Relaxed structures from a DFT study of C on O's site next to C on O's site in HfO2 (P21/c); on the O site with 3 Hf at a mean 2.08 Å and the O site with 3 Hf at a mean 2.08 Å

They can include metastable forms, forms that only their symmetry keeps from distorting, and reference structures, such as a clean host or a free molecule. Many lattices were held, and may come from another functional. Learned potentials proposed many of the starting structures, and made any amorphous part.

A supercell with the defect (2 C, 48 Hf and 94 O atoms, charge +1, net moment 1 μB), relaxed in HSE06:
144
Lattice="-4.2489 10.3633 -5.2169 4.2489 10.3633 5.2169 11.0918 -5.1816 -5.2374" pbc="T T T"
Hf 7.454 5.338 -8.897
O 6.082 6.557 -7.922
O 6.62 3.826 -7.71
O 6.647 9.035 -7.727
O 8.409 6.013 -7.054
O 8.489 11.217 -7.058
O 8.473 0.849 -7.036
O 3.343 6.035 -7.028
Hf 5.086 10.149 -6.757
Hf 5.034 4.96 -6.716
Hf 7.311 2.367 -6.314
Hf 2.194 7.576 -6.323
Hf 7.29 7.56 -6.295
O 9.039 -1.723 -6.053
O 9.048 3.472 -6.14
O -1.144 8.54 -6.133
O 3.892 3.457 -6.018
O 3.924 8.635 -6.042
O 9.021 8.629 -6.027
O 10.85 1.246 -5.362
O 0.736 11.647 -5.357
O 10.897 -3.907 -5.312
O 5.739 1.256 -5.343
O 5.73 6.428 -5.323
O 10.842 6.436 -5.341
O 0.617 6.462 -5.33
O 5.734 11.613 -5.349
O 10.856 11.596 -5.347
O 6.209 3.917 -5.109
O 1.167 9.101 -5.13
O 6.216 9.098 -5.112
O 8.054 1.74 -4.447
O 2.939 6.889 -4.432
O 8.043 6.901 -4.425
C -1.727 11.35 -4.417
O 2.964 12.091 -4.407
O 8.027 12.064 -4.447
Hf 9.772 2.812 -4.174
Hf -0.429 8.004 -4.201
Hf 9.719 13.122 -4.165
Hf 9.737 -2.336 -4.15
Hf 4.646 2.795 -4.135
Hf 4.646 7.979 -4.14
Hf 9.757 7.999 -4.141
C -1.412 10.141 -4.07
Hf -0.344 13.204 -4.14
Hf 4.668 13.177 -4.14
Hf 6.86 0.226 -3.711
Hf 11.998 0.199 -3.711
Hf 1.766 5.406 -3.7
Hf 6.868 5.39 -3.698
Hf 11.988 5.397 -3.703
Hf 1.769 10.591 -3.701
Hf 6.857 10.566 -3.698
Hf 11.991 10.591 -3.713
Hf 6.874 15.762 -3.714
O 8.589 -0.846 -3.438
O 3.464 4.289 -3.389
O 8.598 4.315 -3.448
O 3.46 9.477 -3.413
O 8.585 9.493 -3.42
O 3.497 14.697 -3.421
O 8.615 14.689 -3.437
O 10.43 1.341 -2.758
O 5.311 1.336 -2.735
O 0.206 6.524 -2.738
O 5.294 6.506 -2.718
O 10.428 6.524 -2.737
O 5.304 11.691 -2.727
O 10.419 11.695 -2.738
O 0.269 11.768 -2.664
O 5.308 16.89 -2.732
O 5.788 -1.314 -2.511
O 0.677 3.823 -2.496
O 5.782 3.848 -2.499
O 10.899 3.848 -2.528
O 0.545 9.045 -2.515
O 5.781 9.019 -2.506
O 10.906 9.039 -2.519
O 0.701 14.243 -2.499
O 5.797 14.21 -2.51
O 2.511 0.904 -1.842
O 7.635 0.881 -1.839
O 2.492 6.044 -1.806
O 7.615 6.047 -1.813
O 12.73 6.047 -1.816
O 2.506 11.213 -1.792
O 7.616 11.24 -1.825
O 2.478 16.379 -1.771
Hf 4.212 -0.199 -1.501
Hf -0.895 4.975 -1.54
Hf 4.21 4.964 -1.528
Hf 9.342 4.974 -1.544
Hf 4.212 10.139 -1.529
Hf 9.329 10.149 -1.539
Hf -0.893 10.245 -1.502
Hf -0.892 15.309 -1.526
Hf 4.233 15.338 -1.536
Hf 1.311 2.379 -1.125
Hf 6.485 2.378 -1.111
Hf 11.54 2.365 -1.123
Hf 1.306 7.559 -1.095
Hf 6.442 7.554 -1.089
Hf 11.549 7.563 -1.101
Hf 6.43 12.73 -1.092
Hf 1.359 12.757 -1.072
Hf 1.323 17.92 -1.093
O 13.255 3.435 -0.843
O 8.187 3.469 -0.811
O 3.024 8.635 -0.811
O 8.157 8.645 -0.812
O 3.08 13.806 -0.822
O 3.019 3.435 -0.739
O 4.873 6.436 -0.114
O 9.989 6.44 -0.128
O 4.868 11.618 -0.112
O 0.268 3.896 0.119
O 5.379 3.944 0.102
O 10.49 3.926 0.092
O 0.234 9.123 0.102
O 5.341 9.102 0.105
O 10.472 9.109 0.093
O 0.244 14.281 0.113
O 5.356 14.304 0.106
O 0.172 19.447 0.104
O 2.068 6.882 0.787
O 7.177 6.93 0.814
O 12.295 6.913 0.783
O 2.065 12.098 0.816
O 7.175 12.082 0.785
O 2.027 17.389 0.864
Hf 3.782 7.975 1.07
Hf 8.9 8.008 1.081
Hf 3.794 13.168 1.073
Hf 6.029 5.416 1.533
Hf 6.013 10.573 1.512
O 2.585 4.202 1.823
O 2.612 9.489 1.807
O 7.74 9.525 1.794
O 2.641 14.716 1.77
O 4.434 6.517 2.492
O 4.434 11.695 2.506
O 4.922 9.029 2.725
Hf 3.337 10.127 3.678
